Relaxed surfaces of SMg2I2 (P-3c1)

Miller indices refer to the conventional cell with roughly a = 10.4 Å, c = 20.4 Å. A slab's termination, or an adsorbate's site, needn't be the most stable one. Unless it was free, the lattice is the bulk crystal's, which may come from another functional.

A (0001) slab (28 I, 28 Mg and 14 S atoms), relaxed in r2SCAN+rVV10:
70
Lattice="10.4048 0 0 -5.2024 9.0108 0 0 0 30.9851" pbc="T T F"
I 4.456 0.859 7.178
I 0.744 2.147 7.18
I 7.433 3.43 7.178
I 3.718 4.722 7.178
I 0 6.007 7.177
I -3.715 7.293 7.18
I 2.971 8.582 7.18
Mg 2.229 0.429 8.923
Mg 8.919 1.715 8.923
Mg 5.202 3.004 8.921
Mg 1.489 4.295 8.921
Mg -2.228 5.574 8.921
Mg 4.46 6.866 8.923
Mg 0.738 8.153 8.921
S 0 0 10.365
S 6.682 1.286 10.373
S 2.975 2.582 10.373
S -0.744 3.864 10.374
S 5.951 5.144 10.373
S 2.228 6.435 10.374
S -1.484 7.723 10.374
Mg 4.471 0.862 11.827
Mg 0.739 2.154 11.814
Mg 7.423 3.441 11.827
Mg 3.713 4.708 11.827
Mg 0 6.007 11.829
Mg -3.706 7.294 11.814
Mg 2.968 8.574 11.814
I 2.228 0.445 13.546
I 8.906 1.707 13.546
I 4.474 6.859 13.546
I 5.202 3.004 13.59
I 1.479 4.292 13.579
I -2.225 5.584 13.579
I 0.746 8.146 13.579
I 5.948 0.865 17.406
I -0.729 2.152 17.439
I 2.978 3.427 17.406
I 6.681 4.719 17.406
I 0 6.007 17.395
I 3.703 7.304 17.439
I -2.975 8.566 17.439
Mg 8.17 0.437 19.171
Mg 1.496 1.717 19.171
Mg 5.202 3.004 19.156
Mg -1.489 4.303 19.158
Mg 2.221 5.57 19.158
Mg 5.941 6.857 19.171
Mg -0.732 8.149 19.158
S 0 0 20.62
S 3.718 1.288 20.611
S 7.43 2.576 20.611
S 0.748 3.867 20.612
S 4.459 5.147 20.611
S -2.228 6.429 20.612
S 1.479 7.725 20.612
Mg 5.941 0.858 22.064
Mg -0.743 2.144 22.062
Mg 2.975 3.437 22.064
Mg 6.692 4.716 22.064
Mg 0 6.007 22.064
Mg 3.717 7.295 22.062
Mg -2.974 8.582 22.062
I 8.173 0.429 23.805
I 1.487 1.718 23.805
I 5.202 3.004 23.808
I -1.485 4.289 23.807
I 2.231 5.581 23.807
I 5.947 6.864 23.805
I -0.746 8.152 23.807

A (10-10) slab (56 I, 56 Mg and 28 S atoms), relaxed in r2SCAN+rVV10:
140
Lattice="10.4048 0 0 0 20.46 0 0 0 32.7725" pbc="T T F"
I 2.155 9.305 6.045
I 8.25 19.535 6.045
I 8.648 8.815 7.492
I 1.757 19.045 7.492
Mg 3.974 9.955 7.927
Mg 6.431 20.185 7.927
S 4.492 1.036 8.433
I 0.073 3.257 8.38
S 5.913 11.266 8.433
I 10.332 13.487 8.38
Mg 0.734 9.337 8.469
Mg 9.671 19.567 8.469
Mg 2.425 2.161 9.07
Mg 7.98 12.391 9.07
I 4.729 7.64 9.158
I 5.676 17.87 9.158
S 8.029 0.588 9.646
S 2.375 10.818 9.646
Mg 6.992 9.362 9.744
Mg 3.413 19.592 9.744
Mg 5.832 1.99 10.258
Mg 4.572 12.22 10.258
I 3.78 4.03 10.549
I 6.625 14.26 10.549
I 0.821 7.49 10.551
I 9.584 17.72 10.551
S 1.571 0.63 10.856
S 8.834 10.86 10.856
Mg 9.762 2 10.959
Mg 0.643 12.23 10.959
Mg 3.007 9.258 11.466
Mg 7.397 19.488 11.466
I 7.55 3.696 11.612
I 2.855 13.926 11.612
I 7.468 7.563 11.895
I 2.937 17.792 11.895
S 5.251 0.468 12.153
S 5.154 10.698 12.153
Mg 2.997 1.839 12.599
Mg 9.704 9.185 12.606
Mg 7.408 12.069 12.599
Mg 0.701 19.415 12.606
I 0.737 3.562 12.976
I 9.668 13.792 12.976
S 8.936 0.288 13.249
S 1.468 10.518 13.249
I 3.749 7.28 13.263
I 6.656 17.51 13.263
Mg 6.738 1.716 13.795
Mg 3.667 11.946 13.795
Mg 5.959 9.042 13.933
Mg 4.445 19.272 13.933
I 4.503 3.461 14.396
I 5.901 13.691 14.396
S 2.233 0.199 14.531
I 10.403 7.194 14.526
S 8.172 10.429 14.531
I 0.002 17.424 14.526
Mg 0.003 1.58 15.01
Mg 10.402 11.81 15.01
Mg 2.226 8.906 15.175
Mg 8.178 19.136 15.175
I 8.205 3.306 15.627
I 2.2 13.536 15.627
S 5.958 0.058 15.784
S 4.447 10.288 15.784
I 6.689 7.064 15.851
I 3.716 17.294 15.851
Mg 3.733 1.453 16.331
Mg 6.672 11.683 16.331
Mg 8.936 8.776 16.442
Mg 1.469 19.006 16.442
I 1.487 3.166 16.921
I 8.918 13.396 16.921
S 0.756 10.172 16.989
S 9.649 20.402 16.989
I 3.003 6.924 17.145
I 7.402 17.154 17.145
Mg 7.429 1.324 17.597
Mg 2.976 11.554 17.597
Mg 5.205 8.65 17.763
Mg 5.199 18.88 17.763
I 5.2 3.036 18.247
S 7.435 10.03 18.241
I 5.204 13.266 18.247
S 2.969 20.26 18.241
I 9.706 6.769 18.376
I 0.699 16.999 18.376
Mg 0.757 1.188 18.839
Mg 9.648 11.418 18.839
Mg 1.536 8.514 18.978
Mg 8.869 18.744 18.978
I 8.952 2.95 19.509
S 3.734 9.942 19.523
I 1.453 13.18 19.509
S 6.671 20.172 19.523
I 5.94 6.668 19.797
I 4.465 16.898 19.797
Mg 4.501 1.045 20.166
Mg 8.199 8.391 20.173
Mg 5.904 11.275 20.166
Mg 2.205 18.621 20.173
S 0.049 9.762 20.62
S 10.356 19.992 20.62
I 2.266 2.667 20.877
I 8.139 12.897 20.877
I 2.347 6.534 21.16
I 8.057 16.764 21.16
Mg 8.21 0.972 21.307
Mg 2.195 11.202 21.307
Mg 4.559 8.23 21.814
Mg 5.846 18.46 21.814
S 6.773 9.6 21.916
S 3.632 19.83 21.916
I 6.024 2.74 22.222
I 8.982 6.2 22.224
I 4.381 12.97 22.222
I 1.423 16.43 22.224
Mg 0.63 8.239 22.515
Mg 9.775 18.469 22.515
Mg 1.79 0.868 23.028
Mg 8.615 11.098 23.028
S 2.827 9.642 23.126
S 7.578 19.872 23.126
I 9.931 2.59 23.615
I 0.474 12.82 23.615
Mg 7.627 8.069 23.703
Mg 2.778 18.299 23.703
Mg 5.936 0.893 24.304
S 9.695 9.194 24.339
Mg 4.469 11.123 24.304
S 0.71 19.424 24.339
I 5.275 6.973 24.393
I 5.129 17.203 24.393
Mg 9.176 0.275 24.845
Mg 1.228 10.505 24.845
I 3.445 1.415 25.28
I 6.96 11.645 25.28
I 7.357 0.925 26.728
I 3.048 11.155 26.728

A (01-12) slab (56 I, 56 Mg and 28 S atoms), relaxed in r2SCAN+rVV10 with the first 68 atoms held:
140
Lattice="10.4048 0 0 0 27.2652 0 0 0 29.7941" pbc="T T F"
Mg 2.22 4.772 11.846
Mg 2.983 18.404 11.846
I 3.702 7.207 12.013
I 3.702 12.381 12.008
I 1.501 20.84 12.013
I 1.501 26.014 12.008
Mg 2.983 1.184 12.176
Mg 2.22 14.817 12.176
S 4.454 3.399 12.487
S 0.749 17.032 12.487
Mg 5.94 5.614 12.823
Mg 9.667 19.246 12.823
I 7.432 8.042 12.961
I 0 13.203 13.011
I 8.175 21.674 12.961
I 5.202 26.836 13.011
Mg 6.693 2.019 13.123
Mg 8.914 15.651 13.123
S 8.179 4.248 13.454
S 7.428 17.88 13.454
Mg 9.676 6.478 13.784
Mg 5.931 20.111 13.784
I 0.749 8.935 13.922
I 4.454 22.567 13.922
I 8.928 0.429 13.969
I 6.68 14.062 13.969
Mg 0 2.877 14.101
Mg 5.202 16.51 14.101
S 1.477 5.105 14.427
S 3.725 18.737 14.427
Mg 2.968 7.326 14.768
Mg 2.234 20.959 14.768
I 2.226 1.286 14.942
I 4.473 9.76 14.911
I 2.977 14.919 14.942
I 0.729 23.392 14.911
Mg 3.706 3.741 15.056
Mg 1.496 17.373 15.056
S 5.202 5.956 15.392
S 0 19.589 15.392
Mg 6.699 8.171 15.727
Mg 8.909 21.804 15.727
I 8.179 10.626 15.842
I 7.428 24.258 15.842
I 5.931 2.152 15.872
I 9.676 15.785 15.872
Mg 7.436 4.585 16.015
Mg 8.171 18.218 16.015
S 8.928 6.807 16.356
S 6.679 20.44 16.356
Mg 0 9.034 16.683
Mg 5.202 22.667 16.683
I 1.477 11.483 16.815
I 3.725 25.115 16.815
I 9.656 2.977 16.862
I 5.951 16.61 16.862
Mg 0.729 5.434 17
Mg 4.474 19.066 17
S 2.226 7.664 17.329
S 2.977 21.297 17.329
Mg 3.712 9.893 17.66
Mg 1.491 23.526 17.66
I 2.973 3.87 17.823
I 5.202 12.341 17.773
I 2.23 17.503 17.823
I 0 25.974 17.773
Mg 4.465 6.298 17.96
Mg 0.738 19.931 17.96
I 6.094 1.702 7.11
I 9.513 15.334 7.11
I 9.734 3.936 7.911
I 5.873 17.569 7.911
Mg 8.447 1.556 8.365
Mg 7.16 15.188 8.365
S 0.124 0.355 8.773
I 1.221 10.9 8.81
S 5.078 13.988 8.773
I 3.981 24.533 8.81
I 3.089 4.588 8.88
I 2.113 18.22 8.88
Mg 1.42 2.395 9.222
Mg 3.782 16.028 9.222
Mg 3.086 12.777 9.355
Mg 2.116 26.41 9.355
S 3.664 1.026 9.813
Mg 5.311 2.969 9.803
S 1.538 14.659 9.813
Mg 10.296 16.602 9.803
I 6.679 5.485 9.958
I 8.928 19.118 9.958
I 7.72 11.673 10.216
Mg 10.181 12.886 10.213
I 7.887 25.306 10.216
Mg 5.426 26.518 10.213
S 7.551 1.886 10.69
S 8.056 15.518 10.69
Mg 8.933 4.005 10.945
Mg 6.674 17.637 10.945
I 0.027 6.414 10.965
I 5.175 20.046 10.965
Mg 9.53 0.223 11.145
Mg 6.077 13.856 11.145
S 0.753 2.698 11.631
S 4.449 16.331 11.631
S 5.934 8.359 18.192
S 9.673 21.992 18.192
Mg 7.575 10.961 18.639
Mg 8.032 24.593 18.639
I 6.68 4.679 18.855
Mg 8.164 7.106 18.892
I 8.927 18.311 18.855
Mg 7.444 20.739 18.892
S 9.613 9.211 19.177
S 5.994 22.844 19.177
I 9.138 13.185 19.325
I 6.469 26.818 19.325
Mg 1.496 8.002 19.719
Mg 3.706 21.635 19.719
I 0.011 5.586 19.87
Mg 1.022 11.677 19.865
I 5.192 19.218 19.87
Mg 4.18 25.309 19.865
S 3.005 9.998 20.037
S 2.197 23.631 20.037
Mg 4.491 11.965 20.396
Mg 0.712 25.597 20.396
Mg 5.262 8.722 20.591
Mg 10.345 22.355 20.591
I 2.56 0.221 20.845
I 2.642 13.854 20.845
I 3.636 6.477 20.952
S 6.517 10.791 20.975
I 1.567 20.11 20.952
S 9.09 24.423 20.975
Mg 8.612 9.691 21.454
Mg 6.995 23.323 21.454
I 7.451 7.258 21.951
I 8.156 20.891 21.951
I 0.318 10.802 22.626
I 4.885 24.434 22.626

A (01-11) slab (56 I, 56 Mg and 28 S atoms), relaxed in r2SCAN+rVV10 with the first 66 atoms held:
140
Lattice="10.4048 0 0 -5.2024 22.3563 0 0 0 31.2356" pbc="T T F"
S 5.202 12.994 11.783
I 0 5.366 11.861
Mg 2.968 11.499 11.963
Mg 2.22 3.575 12.169
I 0.749 9.71 12.284
S 4.454 2.073 12.365
I 5.931 16.765 12.476
Mg 6.693 0.565 12.553
Mg 3.706 15.004 12.773
I 3.725 21.151 12.879
S 1.477 13.514 12.96
I 3.702 5.846 13.065
Mg -0.729 12.01 13.158
Mg 5.94 4.082 13.355
S 8.179 2.59 13.543
I 7.432 10.271 13.47
I 2.226 17.309 13.625
Mg 0 1.088 13.745
Mg 0 15.538 13.945
S -2.226 14.036 14.147
I -2.977 21.673 14.065
I 7.432 6.355 14.221
Mg 5.94 12.544 14.335
Mg -0.729 4.616 14.532
I 3.702 10.78 14.625
S 1.477 3.112 14.73
I -1.477 17.832 14.811
Mg 3.706 1.622 14.917
Mg -3.712 16.061 15.137
I 0.729 22.217 15.214
S 4.454 14.553 15.325
I 0.749 6.916 15.406
Mg 2.22 13.051 15.521
Mg 2.968 5.127 15.727
I 0 11.26 15.829
S 5.202 3.632 15.907
I 5.202 18.36 15.984
Mg 7.436 2.137 16.087
Mg 2.983 16.569 16.292
I 9.656 0.348 16.407
S 0.749 15.067 16.488
I 4.473 7.403 16.599
Mg -1.491 13.559 16.677
Mg 6.699 5.642 16.896
I 6.68 11.788 17.002
S 8.928 4.151 17.084
I 1.501 18.84 17.188
Mg 0.729 2.648 17.281
Mg -0.738 17.076 17.478
I 2.973 0.908 17.593
I 8.179 7.947 17.748
S -2.977 15.584 17.666
Mg 5.202 14.082 17.868
Mg 0 6.176 18.068
I 2.977 12.311 18.189
S 2.226 4.674 18.27
I -2.23 19.349 18.344
Mg 4.465 3.181 18.458
I 6.703 1.417 18.749
Mg 5.931 17.61 18.655
I 1.477 8.469 18.935
S 3.725 16.106 18.853
Mg 1.496 14.616 19.04
Mg 3.712 6.698 19.26
I -0.729 12.855 19.338
S 5.951 5.191 19.448
I 6.31 0.886 6.39
I -1.202 19.701 7
I -0.123 13.622 7.33
I 2.026 8.746 7.553
Mg 8.472 1.442 7.84
S 0.146 0.227 7.951
I -0.749 3.902 8.121
Mg -3.049 21.265 8.154
S 5.849 11.741 8.408
Mg -2.481 13.025 8.452
I 2.717 19.835 8.647
Mg 0.41 21.421 8.623
Mg 3.9 10.356 8.673
I 6.622 15.435 8.753
Mg 1.425 2.062 8.955
S 3.625 0.676 9.112
I -1.904 9.108 9.138
I 3.046 4.33 9.294
Mg 4.527 13.535 9.444
Mg 0.579 10.178 9.499
S 2.304 12.002 9.657
I 2.864 15.711 9.895
Mg 5.18 2.475 9.979
S 7.483 1.174 10.146
Mg 4.287 21.653 10.084
Mg 0.638 13.898 10.237
I -3.785 19.968 10.456
I 6.668 4.833 10.58
Mg 6.81 10.924 10.684
S -1.587 12.611 10.772
I 4.631 9.039 10.972
Mg 8.923 3.073 11.055
I -0.737 16.271 11.168
Mg 2.954 0.018 11.436
S 0.764 1.662 11.354
I 0.023 20.615 11.481
Mg -2.969 14.523 11.64
Mg 8.182 3.669 19.599
Mg 2.188 18.163 19.806
I 4.46 19.927 19.756
S 0.032 16.515 19.866
I 0.015 1.925 20.062
I 5.335 9.177 20.2
Mg -2.221 15.13 20.163
S -0.844 5.593 20.449
Mg 7.538 7.286 20.518
I 5.937 13.377 20.652
I 0.599 20.593 20.764
Mg 1.387 4.294 20.975
S -3.671 17.022 21.075
Mg 4.431 15.732 21.249
Mg -1.721 18.922 21.165
I 3.616 2.469 21.342
S 3.05 6.186 21.561
Mg 1.293 7.985 21.721
Mg 5.265 4.666 21.787
I 2.309 13.873 21.936
I -1.178 9.088 22.081
S 2.858 17.528 22.123
Mg 0.666 16.132 22.271
I 7.373 2.784 22.482
Mg 4.63 7.865 22.517
Mg 4.835 19.154 22.617
I -3.273 20.76 22.582
Mg 8.659 5.207 22.768
S 6.579 6.483 22.797
I -1.489 14.284 23.105
Mg 1.367 19.297 23.06
S -0.63 17.967 23.269
Mg -2.694 16.732 23.382
I 2.744 9.444 23.651
I 0.616 4.629 23.893
I 3.207 20.851 24.239
I 5.55 17.316 24.825
